Relaxed crystal structures

BaAs2S4 (P1), relaxed in r2SCAN+rVV10:
{"group": "P1", "cell": {"a": 5.527, "b": 6.157, "c": 5.795, "alpha": 93.94, "beta": 87.37, "gamma": 114.06}, "sites": [["Ba", "1a", 0, 0, 0], ["As", "1a", 0.3096, 0.7009, 0.4662], ["As", "1a", 0.6354, 0.3053, 0.374], ["S", "1a", -0.1183, 0.6953, 0.507], ["S", "1a", 0.209, 0.2963, 0.4944], ["S", "1a", 0.3772, 0.7454, 0.1011], ["S", "1a", 0.6782, 0.355, 1.0078]]}

SbAs2S4 (P1), relaxed in r2SCAN+rVV10:
{"group": "P1", "cell": {"a": 7.337, "b": 7.273, "c": 7.932, "alpha": 99.17, "beta": 113.26, "gamma": 107.16}, "sites": [["Sb", "1a", 0, 0.992, 0.99], ["Sb", "1a", 0.212, 0.4161, 0.7459], ["As", "1a", 0.1486, 0.7574, 0.432], ["As", "1a", 0.6459, 0.2942, 0.3636], ["As", "1a", 0.6514, 0.2378, 0.8969], ["As", "1a", 0.6668, 0.6524, 0.4708], ["S", "1a", 0.2336, 0.7668, 0.2018], ["S", "1a", 0.3745, 0.2119, 0.6104], ["S", "1a", 0.4292, 0.2494, 0.0448], ["S", "1a", 0.5985, 0.9138, 0.8817], ["S", "1a", 0.8227, 0.7755, 0.2943], ["S", "1a", 0.8958, 0.1483, 0.7131], ["S", "1a", 0.9345, 0.682, 0.7552], ["S", "1a", 0.9767, 0.3736, 0.3737]]}
